Relaxed structures: amorphous Hf74Al18La8 oxynitride with 25% N

A learned potential made each cell by melting and quenching, and DFT then relaxed it at 0 K.

A cell of the glass, with its volume free (Al7Hf28La3N16O47), relaxed in r2SCAN+rVV10:
101
Lattice="10.9688 0 0 0 10.9688 0 0 0 10.9688" pbc="T T T"
N 5.931 6.357 0.064
Hf 8.065 10.178 0.229
Hf 1.096 10.56 0.228
O 5.81 9.555 0.317
O 8.103 1.669 0.398
Hf 4.729 7.866 0.586
O 5.331 1.686 0.768
O 2.567 3.019 0.812
La 4.581 4.177 0.827
Hf 1.52 6.981 0.916
O 8.77 4.557 1.107
O 0.987 8.814 1.136
O 9.969 10.486 1.197
Hf 7.587 6.304 1.407
N 8.116 8.434 1.533
O 1.183 0.937 1.676
O 3.287 6.581 1.853
Hf 7.992 2.834 2.023
O 6.499 4.49 2.215
Al 5.371 1.051 2.393
N 0.072 6.748 2.368
Hf 10.077 8.617 2.414
O 5.462 7.572 2.498
Al 10.771 0.566 2.726
Hf 2.064 2.586 2.701
O 9.455 1.716 2.887
O 0.304 3.832 2.935
O 3.689 1.135 2.974
O 5.722 10.364 2.961
O 3.468 3.929 3.24
O 6.633 1.874 3.272
Hf 6.935 8.737 3.385
O 7.652 6.536 3.494
Al 3.914 7.04 3.501
O 0.066 10.058 3.61
O 8.462 3.72 3.987
Hf 0.666 5.549 3.952
O 0.659 1.643 4.097
Al 10.143 2.916 4.076
O 3.539 8.645 4.058
N 8.929 8.774 4.144
Hf 6.778 4.804 4.295
Hf 3.922 10.524 4.274
O 4.913 5.974 4.569
O 2.445 6.401 4.693
O 5.559 3.443 5.169
N 1.55 3.961 5.35
Hf 3.592 4.35 5.298
N 10.252 5.841 5.354
Hf 8.618 7.123 5.423
O 6.478 8.301 5.366
O 2.709 0.494 5.508
Hf 6.554 1.639 5.494
N 5.359 0.07 5.645
Hf 10.317 9.729 5.561
O 10.147 2.876 5.891
O 8.252 0.668 5.99
O 0.888 8.675 6.025
Hf 1.41 1.979 6.07
O 7.175 5.758 6.066
Al 2.004 7.382 6.185
Hf 5.319 6.977 6.462
O 3.45 2.654 6.67
N 10.865 0.416 6.803
N 9.111 8.517 6.846
Al 9.485 1.572 6.875
Hf 0.055 4.667 6.927
Hf 4.14 0.695 7.213
N 4.4 5.219 7.226
N 3.508 7.813 7.212
N 1.255 6.234 7.522
N 6.07 1.9 7.591
La 7.126 9.809 7.619
O 1.058 3.034 7.919
O 2.38 10.875 7.872
O 6.382 7.44 8.134
Hf 4.767 3.444 8.234
Al 0.715 10.902 8.307
O 9.018 2.171 8.418
O 9.661 5.099 8.452
N 4.796 10.145 8.516
Hf 2.955 6.098 8.564
La 10.238 7.703 8.696
Hf 3.064 9.139 8.762
O 3.822 1.786 9.26
Hf 6.911 5.937 9.322
O 0.854 9.398 9.276
Hf 7.387 2.16 9.39
N 6.33 3.966 9.554
O 3.241 4.322 9.559
O 8.766 9.384 9.621
O 6.889 0.233 9.717
O 0.799 0.954 9.74
Hf 1.812 2.738 9.819
N 3.154 7.486 10.171
Hf 4.862 0.197 10.323
Hf 9.997 4.845 10.441
O 0.49 6.171 10.4
O 8.515 6.45 10.389
O 0.17 3.349 10.663
O 3.081 10.301 10.815

A cell of the glass, with its volume free (Al7Hf29La3N16O49), relaxed in r2SCAN+rVV10:
104
Lattice="10.9382 0 0 0 10.9382 0 0 0 10.9382" pbc="T T T"
Al 4.807 4.201 0.037
O 4.786 2.363 0.149
O 4.389 6.052 0.095
N 3.346 10.855 0.071
N 8.89 0.188 0.15
Al 8.136 4.986 0.334
O 6.516 4.191 0.528
La 7.158 1.931 0.743
Hf 2.193 5.852 0.75
Hf 2.671 1.843 0.805
O 9.078 3.394 0.813
O 3.19 3.997 1.015
N 0.707 1.428 1.12
Hf 0.233 8.54 1.109
O 5.789 8.495 1.161
O 9.184 8.49 1.401
O 2.573 8.366 1.483
O 0.472 6.593 1.648
Hf 4.328 9.819 1.573
O 8.582 5.711 1.952
O 5.651 0.373 2.093
Hf 10.399 2.722 2.098
Hf 9.064 10.318 2.213
O 0.852 4.191 2.421
N 0.088 9.967 2.55
O 8.861 1.363 2.74
O 3.061 6.022 2.712
La 7.286 7.479 2.746
O 2.783 2.067 2.884
O 3.245 10.732 2.998
Al 2.939 7.724 3.136
Hf 10.286 5.605 3.178
O 4.888 3.421 3.349
Hf 2.918 4.081 3.297
Hf 1.339 0.362 3.4
Hf 4.753 1.37 3.532
O 4.492 8.551 3.475
O 7.899 9.57 3.722
O 9.179 3.778 3.759
O 0.162 1.906 4.048
O 5.935 6.263 4.327
O 6.743 1.759 4.417
O 9.212 6.913 4.361
O 1.836 7.885 4.446
La 6.775 4.266 4.555
Hf 9.002 1.979 4.752
N 0.276 5.172 5
Al 4.883 9.384 4.975
O 2.774 3.623 5.182
N 4.707 0.278 5.282
O 1.537 10.652 5.305
O 9.482 0.047 5.418
O 6.332 8.494 5.675
Hf 8.123 9.467 5.785
Hf 1.008 3.649 6.121
Hf 5.063 6.657 6.117
Hf 9.939 6.254 6.173
Hf 6.214 1.401 6.446
O 10.228 2.403 6.429
O 7.789 2.789 6.369
O 5.123 4.592 6.361
Hf 2.006 8.027 6.378
N 3.981 8.764 6.439
Hf 3.129 0.174 6.711
Hf 0.103 0.492 6.732
O 1.734 1.638 6.965
O 8.304 5.415 7.043
O 3.172 6.402 6.985
O 8.921 8.132 7.038
N 6.976 10.617 7.141
Al 4.038 3.677 7.449
N 0.384 7.176 7.418
N 4.534 1.893 7.535
O 10.775 4.596 7.643
N 1.55 9.723 7.723
O 2.284 4.016 7.777
N 5.789 6.903 7.999
Hf 5.588 9.055 7.985
Hf 9 3.452 8.121
N 9.859 10.777 8.307
Hf 10.655 8.89 8.509
O 3.976 10.379 8.452
Hf 7.894 6.776 8.747
Hf 3.769 6.315 8.926
O 7.856 2.031 9.016
O 10.734 2.404 9.109
Al 1.37 3.251 9.122
O 4.42 4.387 9.147
O 7.303 8.832 9.13
Hf 0.058 5.928 9.192
Hf 7.925 10.864 9.163
Hf 4.463 1.147 9.515
N 8.972 5.038 9.545
O 2.467 2.059 9.739
O 9.808 7.504 9.709
O 4.463 8.253 9.693
Hf 2.544 9.33 9.716
N 1.991 7.082 9.876
O 6.119 0.226 10.03
Hf 10.681 0.682 10.322
O 1.162 4.588 10.312
N 0.602 9.684 10.343
O 7.131 6.56 10.638
Al 5.614 7.385 10.814

A cell of the glass, with its volume free (Al7Hf28La3N16O47), relaxed in r2SCAN+rVV10:
101
Lattice="10.9042 0 0 0 10.9042 0 0 0 10.9042" pbc="T T T"
Al 4.965 8.683 0.016
O 7.434 0.334 0.111
O 4.341 1.807 0.092
N 6.635 2.814 0.09
O 0.45 7.497 0.127
O 1.73 10.332 0.163
Hf 8.298 9.488 0.285
O 6.959 5.77 0.394
N 9.413 4.072 0.457
O 4.932 10.297 0.692
Al 5.851 1.011 0.771
N 10.227 9.85 0.76
O 1.088 2.901 0.972
O 8.994 7.338 1.196
O 9.806 1.476 1.266
Hf 3.26 3.125 1.293
N 4.63 7.362 1.294
Hf 0.621 0.427 1.581
Hf 7.012 4.203 1.629
O 2.589 5.21 1.732
Hf 6.79 7.395 1.928
O 2.528 1.128 2.231
Hf 10.169 3.283 2.189
N 5.077 4.079 2.181
Al 4.227 5.818 2.239
Hf 10.6 8.278 2.264
O 7.758 9.208 2.26
O 5.955 1.021 2.578
O 8.199 2.901 2.821
O 1.213 7.211 2.935
La 4.322 9.962 2.947
O 0.271 10.163 3.145
N 7.171 5.788 3.218
O 3.017 3.368 3.335
O 10.459 4.755 3.588
Al 7.255 1.587 3.681
O 0.106 1.915 3.679
N 5.894 8.321 3.734
Hf 1.877 5.465 3.84
O 8.34 0.205 4.012
N 3.95 5.814 4.083
N 9.629 7.908 4.089
Hf 2.172 1.773 4.211
Hf 4.862 3.755 4.322
Hf 8.769 6.005 4.447
Hf 7.666 9.17 4.473
O 2.962 10.798 4.546
Hf 10.138 0.057 4.977
Hf 5.535 6.801 5.038
N 6.432 2.418 5.116
O 1.555 3.753 5.136
Al 0.139 7.887 5.368
Hf 10.439 3.297 5.495
O 1.191 6.445 5.483
O 3.824 2.386 5.553
O 7.564 7.3 5.684
O 0.745 9.496 5.676
O 5.773 4.884 5.845
N 8.924 4.588 5.918
O 6.044 10.225 5.915
O 8.963 9.635 6.135
Al 2.128 10.489 6.091
N 1.36 1.282 6.169
N 9.59 1.582 6.201
O 4.361 7.569 6.489
Hf 7.225 3.724 6.648
Hf 5.391 1.181 6.679
O 10.331 7.309 6.923
Hf 2.414 3.004 7.053
O 3.5 10.426 7.126
O 0.364 3.726 7.339
O 2.737 4.989 7.301
Hf 0.695 5.822 7.583
Al 3.537 6.528 7.645
Hf 8.647 8.167 7.622
Hf 5.138 9.253 7.615
Hf 10.863 1.186 7.822
O 6.63 2.223 7.864
O 4.081 2.301 8.079
O 6.685 8.058 8.088
O 2.006 7.211 8.273
O 0.833 10.398 8.43
O 5.54 0.051 8.497
O 6.527 4.594 8.513
O 1.614 2.158 8.864
O 4.607 6.317 9.011
N 8.682 6.519 8.986
N 9.789 2.158 9.223
O 9.249 9.267 9.26
Hf 6.652 6.422 9.392
O 4.074 8.852 9.426
La 3.258 0.272 9.478
Hf 5.285 3.258 9.465
N 0.513 5.299 9.601
Hf 0.37 3.35 9.98
Hf 0.316 9.25 10.022
O 3.65 4.146 10.405
La 2.637 6.388 10.534
Hf 9.717 6.06 10.609
Hf 8.527 2.07 10.711
O 6.688 8.249 10.735

A cell of the glass, with its volume free (Al7Hf29La3N16O49), relaxed in r2SCAN+rVV10:
104
Lattice="10.9267 0 0 0 10.9267 0 0 0 10.9267" pbc="T T T"
N 9.945 3.684 0.159
O 7.174 4.801 0.223
Hf 5.95 8.528 0.396
N 10.877 9.23 0.444
Hf 8.971 8.48 0.743
O 9.42 1.074 0.844
O 2.275 4.01 0.809
O 2.664 1.061 1.079
O 1.485 6.506 1.088
Al 7.556 0.725 1.184
Al 8.241 5.747 1.24
O 2.826 8.509 1.21
Hf 0.489 0.396 1.44
O 7.245 7.172 1.53
O 4.571 5.072 1.746
Hf 3.725 10.294 1.677
O 5.768 0.536 1.832
O 7.775 9.892 1.798
Hf 9.472 3.017 2.017
O 7.619 2.279 2.128
Hf 0.957 8.348 2.147
O 5.248 8.885 2.272
Hf 2.622 5.241 2.47
O 9.728 7.529 2.534
O 1.809 10.173 2.63
La 5.293 2.727 2.714
O 0.559 4.543 2.733
O 8.806 4.92 2.674
N 0.024 1.843 2.897
O 10.372 9.973 2.86
La 5.801 6.637 3.441
Hf 6.258 10.321 3.544
O 3.51 6.751 3.598
O 4.087 10.673 3.693
O 0.975 7.029 3.833
N 3.007 3.807 3.933
O 6.142 4.393 4.037
Hf 10.212 5.764 3.976
Hf 9.039 8.77 4.076
Hf 1.078 3.102 4.278
O 8.351 10.786 4.287
Hf 10.51 0.438 4.437
N 6.954 8.537 4.51
N 6.081 1.083 4.829
Al 2.822 10.785 4.935
N 1.402 1.134 5.179
N 10.536 4.204 5.231
Hf 2.481 7.194 5.287
N 9.185 7.076 5.382
O 10.511 9.539 5.388
Al 3.535 4.138 5.652
Al 6.44 4.256 5.734
N 2.453 9.141 5.761
O 9.607 1.501 5.87
Hf 7.71 0.845 6.005
O 7.702 3.155 6.164
O 6.327 5.992 6.216
Al 5.111 1.529 6.316
O 4.968 3.315 6.318
O 3.603 0.691 6.355
N 3.587 5.783 6.428
Hf 7.28 7.859 6.452
O 2.098 3.573 6.58
O 1.065 6.53 6.569
Al 0.815 9.364 6.608
Hf 9.605 3.379 6.922
O 7.907 9.835 6.94
Hf 1.735 1.664 7.295
Hf 10.09 6.807 7.26
O 5.693 8.274 7.641
N 6.219 0.959 7.747
O 1.247 10.674 7.697
Hf 4.92 6.365 7.881
O 10.844 2.198 8.034
Hf 1.983 5.251 7.976
O 10.818 8.574 7.96
O 8.216 6.853 8.099
N 10.167 5.002 8.173
La 3.832 9.925 8.192
O 3.311 7.578 8.358
O 3.104 1.461 8.754
N 8.315 3.085 8.802
O 6.238 4.88 8.815
Hf 7.543 10.373 8.884
O 9.412 0.033 9.049
Hf 6.391 2.45 9.177
O 3.682 5.224 9.206
Hf 8.383 5.141 9.331
O 1.543 3.741 9.388
O 1.183 6.405 9.496
Hf 0.307 9.972 9.454
Hf 9.766 1.986 9.842
O 2.181 9.34 9.754
N 7.621 8.856 10.167
O 0.684 0.939 10.347
O 7.236 1.006 10.334
Hf 2.717 7.51 10.326
Hf 2.853 2.42 10.493
N 4.861 2.888 10.618
O 4.821 7.039 10.574
O 4.715 9.918 10.64
Hf 5.145 4.905 10.713
Hf 0.637 4.93 10.836
O 9.35 6.4 10.925

A cell of the glass, with its volume free (Al7Hf28La3N16O47), relaxed in r2SCAN+rVV10:
101
Lattice="10.8324 0 0 0 10.8324 0 0 0 10.8324" pbc="T T T"
N 2.223 5.887 0.019
O 10.294 6.494 0.132
O 10.591 1.271 0.169
O 9.627 9.424 0.203
O 7.531 0.536 0.404
O 7.787 5.49 0.378
O 4.617 4.515 0.501
Hf 8.696 7.58 0.77
Hf 0.633 10.197 0.839
Hf 2.759 7.603 1.129
Hf 9.644 4.604 1.164
Hf 2.508 4.359 1.422
N 6.692 7.784 1.415
Hf 5.923 5.868 1.456
O 0.644 3.528 1.614
O 6.146 2.307 2.016
N 8.794 2.957 1.983
O 1.547 0.788 2.137
Al 7.27 0.928 2.158
N 4.288 6.89 2.318
N 1.476 8.848 2.259
O 9.868 10.764 2.417
Hf 10.459 1.838 2.478
O 4.292 9.686 2.455
O 1.826 6.078 2.574
O 6.956 10.111 2.743
O 9.302 8.019 2.751
O 3.753 4.208 3.041
N 9.982 5.578 2.965
N 6.718 5.377 3.195
Hf 5.728 8.413 3.22
Hf 2.666 10.405 3.222
Hf 0.351 7.367 3.423
Hf 7.182 3.394 3.516
O 7.843 1.337 3.855
Hf 8.725 9.746 3.876
Hf 3.33 6.05 4.065
O 3.603 1.154 4.178
Hf 8.279 6.283 4.15
O 10.697 2.225 4.399
N 7.407 8.203 4.556
Hf 3.779 3.029 4.679
Hf 10.611 4.244 4.693
O 10.751 9.055 4.776
O 8.498 4.315 4.856
O 1.837 7.137 4.882
O 4.578 7.52 4.879
N 1.908 4.262 4.983
N 5.857 2.931 5.151
O 2.463 10.14 5.292
O 10.141 6.35 5.406
Hf 7.091 1.203 5.777
N 8.417 10.449 5.809
Al 3.654 0.492 5.969
O 5.387 10.756 6.029
Hf 1.447 8.664 6.149
O 4.229 5.048 6.171
Hf 7.426 8.786 6.609
La 10.373 0.658 6.694
N 3.322 2.266 6.669
O 8.578 2.169 6.76
O 10.629 3.869 6.758
N 6.727 6.843 6.868
Hf 4.698 6.899 6.878
Hf 1.805 3.72 6.976
Al 9.946 6.59 7.125
Hf 5.488 3.536 7.159
O 9.211 8.189 7.271
O 3.076 8.116 7.382
O 6.159 1.662 7.661
N 0.797 9.662 7.794
O 3.532 10.771 7.797
Al 5.356 0.117 7.95
Hf 8.922 3.569 8.147
O 9.006 5.584 8.129
O 6.243 9.481 8.209
O 0.339 6.966 8.34
N 6.951 4.132 8.43
O 2.05 5.06 8.392
O 1.125 2.168 8.485
Hf 7.111 6.198 8.762
O 9.315 10.67 8.77
O 4.342 3.294 8.901
N 5.041 6.421 8.944
Hf 10.138 8.815 9.039
Hf 2.495 9.312 9.013
Hf 3.109 1.613 9.08
Hf 3.711 5.114 9.593
O 4.941 0.705 9.717
O 8.607 2.352 9.671
Al 0.684 5.81 9.707
O 8.035 7.901 9.7
O 10.629 4.157 9.943
O 2.132 0.166 10.195
Al 0.683 2.628 10.214
Al 9.011 0.729 10.257
O 1.08 8.641 10.325
La 6.33 2.634 10.425
O 3.769 8.594 10.499
La 5.989 9.419 10.626
O 2.412 2.94 10.652

A cell of the glass, with its volume free (Al6Hf27La3N15O45), relaxed in r2SCAN+rVV10:
96
Lattice="10.7227 0 0 0 10.7227 0 0 0 10.7227" pbc="T T T"
O 9.45 3.04 0.043
Hf 7.438 3.149 0.06
O 1.182 3.08 0.276
O 9.713 10.247 0.261
O 7.165 1.204 0.406
Hf 6.634 7.754 0.351
Hf 2.857 9.619 0.433
O 5.511 3.593 0.682
Hf 10.366 7.186 0.873
O 4.421 8.385 1.048
La 3.332 2.357 1.117
O 3.073 5.117 1.089
O 1.039 8.703 1.136
O 5.967 5.984 1.158
O 7.997 4.038 1.848
O 2.893 0.254 1.923
O 10.516 1.4 1.903
Hf 10.115 3.547 2.034
N 10.716 5.594 2.092
La 6.184 0.179 2.234
Hf 10.211 10.173 2.228
O 6.577 8.281 2.483
Hf 6.089 4.399 2.63
Al 4.754 7.911 2.77
O 9.601 8.06 2.783
O 1.521 3.493 2.898
O 8.349 10.232 2.966
O 4.262 3.64 3.074
Hf 2.906 5.05 3.133
O 6.263 2.17 3.167
O 4.759 6.228 3.449
Al 8.01 8.567 3.524
Al 2.681 10.532 3.569
O 0.885 10.195 3.689
N 3.79 9.065 3.802
O 9.598 3.061 3.88
Hf 0.039 6.534 3.901
N 2.052 6.436 4.406
N 2.828 1.328 4.515
N 6.802 4.374 4.562
Hf 1.354 2.657 4.717
O 9 6.423 4.879
O 6.378 0.265 5.163
Hf 6.171 2.314 5.179
O 0.104 4.736 5.173
O 7.378 8.23 5.163
Hf 8.729 4.289 5.273
O 0.462 8.213 5.285
Hf 2.751 8.208 5.379
Al 0.393 10.166 5.409
N 2.743 3.889 5.701
O 0.184 1.324 5.813
La 5.916 6.117 5.803
N 9.275 9.972 5.909
Al 3.221 0.803 6.2
Hf 1.591 5.423 6.333
Hf 9.396 7.966 6.317
O 4.914 8.222 6.331
N 2.112 9.982 6.335
N 7.867 2.686 6.445
O 4.698 1.844 6.53
Hf 6.589 9.604 6.497
Hf 9.16 1.068 6.847
O 7.974 5.27 7.058
N 2.74 7.01 7.13
O 10.504 6.402 7.346
O 5.367 4.378 7.388
Hf 3.554 3.308 7.561
O 2.541 1.515 7.73
Al 7.044 3.815 7.851
O 8.066 7.966 7.894
O 7.626 10.716 7.968
O 1.691 4.37 8.117
O 5.208 9.883 8.098
Hf 4.188 8.042 8.326
N 10.638 8.876 8.325
Hf 1.383 10.537 8.313
N 10.133 0.793 8.63
Hf 1.261 7.406 8.626
Hf 8.923 6.202 8.839
O 6.536 2.441 8.949
N 2.609 9.015 9.166
Hf 8.935 9.585 9.229
O 7.646 4.694 9.405
O 5.589 6.988 9.441
Hf 6.047 0.515 9.457
O 3.644 3.723 9.621
O 3.042 6.393 9.643
N 0.165 6.116 9.901
Hf 1.728 4.756 10.09
O 1.698 0.493 10.279
O 6.932 9.562 10.285
Hf 4.658 5.344 10.448
Hf 10.632 1.421 10.529
N 8.586 7.431 10.538
O 4.49 0.384 10.681
